Relaxed surfaces of BiAlSn6O16 (C2/m)

Miller indices refer to the conventional cell with roughly a = 9.5 Å, b = 6.3 Å, c = 9.5 Å, beta = 90.1°. A slab's termination, or an adsorbate's site, needn't be the most stable one. Unless it was free, the lattice is the bulk crystal's, which may come from another functional.

A (10-1) slab with H added as an adsorbate (3 Al, 3 Bi, 1 H, 48 O and 18 Sn atoms, net moment 1 μB), relaxed in r2SCAN with the first 24 atoms held:
73
Lattice="6.342 0 0 0 13.4053 0 0 0 23.9093" pbc="T T F"
O 6.338 6.689 6
O 3.167 6.926 6.044
O 3.167 13.242 6.017
O 6.338 0.009 6.085
O 1.591 4.608 7.141
O 4.743 4.608 7.141
O 1.591 2.096 7.156
O 4.743 2.096 7.156
Sn 1.57 6.739 7.208
Sn 4.763 6.739 7.208
O 1.427 11.273 7.236
O 4.908 11.273 7.237
Sn 1.62 13.37 7.239
Sn 4.714 13.37 7.239
O 1.404 8.836 7.273
O 4.931 8.836 7.273
Bi 3.168 10.036 7.301
Sn 3.167 3.352 7.435
Sn 6.338 3.353 7.404
Al 6.339 10.07 7.581
O 6.338 0.057 8.643
O 6.338 6.637 8.647
O 3.167 6.688 8.645
O 3.167 -0.001 8.702
O 6.338 3.313 9.406
O 3.167 3.397 9.427
O 3.167 10.01 9.36
O 6.338 10.106 9.379
Bi 6.338 0.002 10.698
O 1.706 1.281 10.721
O 4.628 1.281 10.721
Sn 3.167 6.704 10.706
Sn 6.338 6.701 10.67
O 1.585 8.04 10.704
O 4.749 8.04 10.704
Sn 1.577 10.085 10.667
Sn 4.757 10.085 10.667
O 1.705 12.108 10.671
O 4.629 12.108 10.671
Al 3.167 13.396 10.709
Sn 1.593 3.322 10.765
Sn 4.741 3.322 10.765
O 1.589 5.384 10.755
O 4.746 5.384 10.755
O 6.338 3.346 11.995
O 3.167 10.011 11.976
O 6.338 10.095 12.015
O 3.167 3.376 12.085
O 6.338 6.824 12.716
O 6.338 13.253 12.744
O 3.167 13.358 12.699
O 3.167 6.725 12.859
Al 6.338 3.386 13.787
O 1.33 2.118 14.043
O 5.004 2.118 14.042
Sn 3.167 10.054 13.954
Sn 6.338 10.059 14.015
Sn 1.6 0.061 14.149
Sn 4.734 0.061 14.149
O 1.388 4.61 14.12
O 4.947 4.61 14.12
Sn 1.51 6.642 14.128
Sn 4.825 6.642 14.128
Bi 3.167 3.256 14.222
O 1.603 8.774 14.279
O 4.731 8.774 14.279
O 1.604 11.296 14.276
O 4.73 11.296 14.276
O 3.167 0.318 15.347
O 6.338 13.298 15.315
O 3.167 6.507 15.441
O 6.338 6.806 15.407
H 3.167 6.894 16.321

A (10-1) slab with H added as an adsorbate (3 Al, 3 Bi, 1 H, 48 O and 18 Sn atoms, net moment 1 μB), relaxed in r2SCAN with the first 24 atoms held:
73
Lattice="6.342 0 0 0 13.4053 0 0 0 23.9093" pbc="T T F"
O 6.338 6.689 6
O 3.167 6.926 6.044
O 3.167 13.242 6.017
O 6.338 0.009 6.085
O 1.591 4.608 7.141
O 4.743 4.608 7.141
O 1.591 2.096 7.156
O 4.743 2.096 7.156
Sn 1.57 6.739 7.208
Sn 4.763 6.739 7.208
O 1.427 11.273 7.236
O 4.908 11.273 7.237
Sn 1.62 13.37 7.239
Sn 4.714 13.37 7.239
O 1.404 8.836 7.273
O 4.931 8.836 7.273
Bi 3.168 10.036 7.301
Sn 3.167 3.352 7.435
Sn 6.338 3.353 7.404
Al 6.339 10.07 7.581
O 6.338 0.057 8.643
O 6.338 6.637 8.647
O 3.167 6.688 8.645
O 3.167 -0.001 8.702
O 6.338 3.272 9.409
O 3.167 3.361 9.428
O 3.168 10.062 9.362
O 6.339 10.158 9.382
Al 3.167 13.4 10.589
Bi 6.338 0.018 10.706
O 1.732 1.263 10.743
O 4.602 1.263 10.743
O 1.573 5.37 10.728
O 4.761 5.37 10.728
Sn 3.167 6.708 10.703
Sn 6.338 6.711 10.696
O 1.577 8.058 10.653
O 4.757 8.058 10.653
Sn 1.576 10.088 10.674
Sn 4.759 10.088 10.674
O 1.717 12.129 10.715
O 4.618 12.129 10.715
Sn 1.594 3.325 10.773
Sn 4.74 3.325 10.773
O 6.338 3.172 11.998
O 3.167 10.041 11.983
O 6.338 10.138 12.024
O 3.167 3.366 12.089
O 6.338 6.849 12.733
O 3.167 6.773 12.752
O 6.338 13.291 12.771
O 3.167 13.381 12.93
Al 6.339 3.284 13.794
O 1.318 4.575 13.989
O 5.018 4.575 13.989
Sn 6.337 10.042 14.027
Sn 3.167 10.052 13.964
Sn 1.553 0.06 14.179
Sn 4.781 0.06 14.179
O 1.396 2.095 14.185
O 4.94 2.095 14.185
Bi 3.168 3.47 14.237
Sn 1.553 6.631 14.168
Sn 4.782 6.631 14.168
O 1.602 8.797 14.274
O 4.731 8.797 14.274
O 1.601 11.316 14.319
O 4.732 11.316 14.318
O 3.167 6.31 15.304
O 6.338 6.785 15.392
O 6.338 13.285 15.405
O 3.167 0.182 15.547
H 3.166 13.27 16.453

A (10-1) slab with H added as an adsorbate (3 Al, 3 Bi, 1 H, 48 O and 18 Sn atoms, net moment 1 μB), relaxed in r2SCAN with the first 24 atoms held:
73
Lattice="6.342 0 0 0 13.4053 0 0 0 23.9093" pbc="T T F"
O 6.338 6.689 6
O 3.167 6.926 6.044
O 3.167 13.242 6.017
O 6.338 0.009 6.085
O 1.591 4.608 7.141
O 4.743 4.608 7.141
O 1.591 2.096 7.156
O 4.743 2.096 7.156
Sn 1.57 6.739 7.208
Sn 4.763 6.739 7.208
O 1.427 11.273 7.236
O 4.908 11.273 7.237
Sn 1.62 13.37 7.239
Sn 4.714 13.37 7.239
O 1.404 8.836 7.273
O 4.931 8.836 7.273
Bi 3.168 10.036 7.301
Sn 3.167 3.352 7.435
Sn 6.338 3.353 7.404
Al 6.339 10.07 7.581
O 6.338 0.057 8.643
O 6.338 6.637 8.647
O 3.167 6.688 8.645
O 3.167 -0.001 8.702
O 6.338 3.297 9.404
O 3.167 3.372 9.429
O 3.167 10.064 9.36
O 6.338 10.145 9.375
O 4.755 8.056 10.65
Al 3.167 -0.001 10.66
Bi 6.338 0.015 10.695
O 1.702 1.276 10.718
O 4.632 1.276 10.718
O 1.575 5.375 10.737
O 4.759 5.375 10.737
Sn 3.167 6.711 10.703
Sn 6.338 6.714 10.696
O 1.58 8.056 10.65
Sn 1.575 10.084 10.665
Sn 4.759 10.084 10.665
O 1.688 12.124 10.696
O 4.646 12.124 10.696
Sn 1.592 3.333 10.765
Sn 4.742 3.333 10.765
O 6.338 3.208 11.991
O 3.167 10.05 11.98
O 6.338 10.108 12.004
O 3.167 3.35 12.092
O 3.168 13.387 12.647
O 6.338 6.867 12.737
O 3.168 6.781 12.754
O 6.338 13.309 12.803
Al 6.338 3.32 13.777
O 1.328 4.587 14.008
O 5.006 4.587 14.008
Sn 6.339 10.02 13.998
Sn 3.167 10.108 13.967
Sn 1.647 0.076 14.073
Sn 4.688 0.075 14.073
O 1.361 2.099 14.168
O 4.974 2.099 14.168
Bi 3.167 3.457 14.242
Sn 1.559 6.649 14.174
Sn 4.776 6.649 14.174
O 1.563 11.355 14.231
O 4.772 11.354 14.231
O 1.623 8.826 14.293
O 4.712 8.827 14.293
O 3.168 0.14 15.343
O 3.167 6.33 15.313
O 6.338 6.815 15.386
O 6.339 13.307 15.414
H 6.339 0.613 16.065

A (10-1) slab with H added as an adsorbate (3 Al, 3 Bi, 1 H, 48 O and 18 Sn atoms, net moment 1 μB), relaxed in r2SCAN with the first 24 atoms held:
73
Lattice="6.342 0 0 0 13.4053 0 0 0 23.9093" pbc="T T F"
O 6.338 6.689 6
O 3.167 6.926 6.044
O 3.167 13.242 6.017
O 6.338 0.009 6.085
O 1.591 4.608 7.141
O 4.743 4.608 7.141
O 1.591 2.096 7.156
O 4.743 2.096 7.156
Sn 1.57 6.739 7.208
Sn 4.763 6.739 7.208
O 1.427 11.273 7.236
O 4.908 11.273 7.237
Sn 1.62 13.37 7.239
Sn 4.714 13.37 7.239
O 1.404 8.836 7.273
O 4.931 8.836 7.273
Bi 3.168 10.036 7.301
Sn 3.167 3.352 7.435
Sn 6.338 3.353 7.404
Al 6.339 10.07 7.581
O 6.338 0.057 8.643
O 6.338 6.637 8.647
O 3.167 6.688 8.645
O 3.167 -0.001 8.702
O 6.338 3.301 9.406
O 3.167 3.403 9.43
O 3.167 9.996 9.362
O 6.338 10.115 9.378
O 1.708 1.28 10.726
O 4.626 1.28 10.725
O 4.76 5.379 10.75
Sn 3.167 6.704 10.672
Sn 6.338 6.698 10.696
O 1.567 8.037 10.7
O 4.768 8.038 10.7
Sn 1.577 10.083 10.669
Sn 4.757 10.083 10.669
O 1.709 12.106 10.667
O 4.626 12.106 10.667
Al 3.167 13.392 10.711
Bi 6.338 13.404 10.698
Sn 1.593 3.32 10.767
Sn 4.742 3.32 10.767
O 1.575 5.379 10.751
O 6.338 3.326 11.999
O 3.167 9.996 11.985
O 6.338 10.107 12.009
O 3.167 3.39 12.097
O 3.168 6.741 12.727
O 6.338 13.238 12.745
O 3.167 13.352 12.695
O 6.338 6.799 12.815
Al 6.338 3.346 13.788
Sn 3.167 9.987 13.972
Sn 6.338 10.078 14.004
Sn 1.608 0.04 14.148
Sn 4.727 0.04 14.148
O 1.344 2.1 14.056
O 4.992 2.1 14.056
Sn 1.608 6.619 14.114
Sn 4.727 6.619 14.117
Bi 3.168 3.269 14.242
O 1.346 4.592 14.155
O 4.99 4.592 14.157
O 1.559 8.744 14.263
O 4.774 8.744 14.265
O 1.625 11.269 14.279
O 4.708 11.269 14.278
O 3.167 6.52 15.348
O 6.338 13.263 15.306
O 3.167 0.289 15.352
O 6.339 6.788 15.49
H 6.341 6.094 16.158

A (10-1) slab (3 Al, 3 Bi, 48 O and 18 Sn atoms), relaxed in r2SCAN with the first 24 atoms held:
72
Lattice="6.342 0 0 0 13.4053 0 0 0 23.9093" pbc="T T F"
O 6.338 6.689 6
O 3.167 6.926 6.044
O 3.167 13.242 6.017
O 6.338 0.009 6.085
O 1.591 4.608 7.141
O 4.743 4.608 7.141
O 1.591 2.096 7.156
O 4.743 2.096 7.156
Sn 1.57 6.739 7.208
Sn 4.763 6.739 7.208
O 1.427 11.273 7.236
O 4.908 11.273 7.237
Sn 1.62 13.37 7.239
Sn 4.714 13.37 7.239
O 1.404 8.836 7.273
O 4.931 8.836 7.273
Bi 3.168 10.036 7.301
Sn 3.167 3.352 7.435
Sn 6.338 3.353 7.404
Al 6.339 10.07 7.581
O 6.338 0.057 8.643
O 6.338 6.637 8.647
O 3.167 6.688 8.645
O 3.167 -0.001 8.702
O 6.338 3.294 9.4
O 3.167 3.388 9.423
O 3.168 10.033 9.359
O 6.338 10.135 9.377
Al 3.167 0.003 10.703
Bi 6.338 0.002 10.702
O 1.707 1.29 10.71
O 4.627 1.29 10.71
Sn 1.577 3.324 10.737
Sn 4.757 3.324 10.737
O 1.574 5.364 10.73
O 4.76 5.364 10.73
Sn 3.167 6.704 10.703
Sn 6.338 6.706 10.702
O 1.576 8.045 10.675
O 4.758 8.045 10.675
Sn 1.578 10.084 10.668
Sn 4.757 10.084 10.668
O 1.706 12.118 10.694
O 4.628 12.118 10.694
O 6.338 3.265 12.027
O 3.167 3.38 12.044
O 3.167 10.022 11.981
O 6.339 10.11 12.004
O 3.167 0.006 12.702
O 3.167 6.721 12.76
O 6.338 6.781 12.756
O 6.338 13.36 12.762
Al 6.338 3.329 13.823
Sn 6.338 10.046 14.001
Sn 3.167 10.065 13.969
Bi 3.167 3.388 14.103
O 1.396 4.572 14.12
O 4.938 4.572 14.12
Sn 1.622 0.039 14.166
Sn 4.712 0.039 14.166
O 1.434 2.136 14.176
O 4.9 2.136 14.177
Sn 1.569 6.669 14.195
Sn 4.765 6.668 14.195
O 1.585 11.311 14.244
O 4.748 11.311 14.243
O 1.597 8.801 14.269
O 4.737 8.8 14.269
O 6.338 0.005 15.32
O 3.167 0.14 15.39
O 3.167 6.455 15.357
O 6.338 6.727 15.404
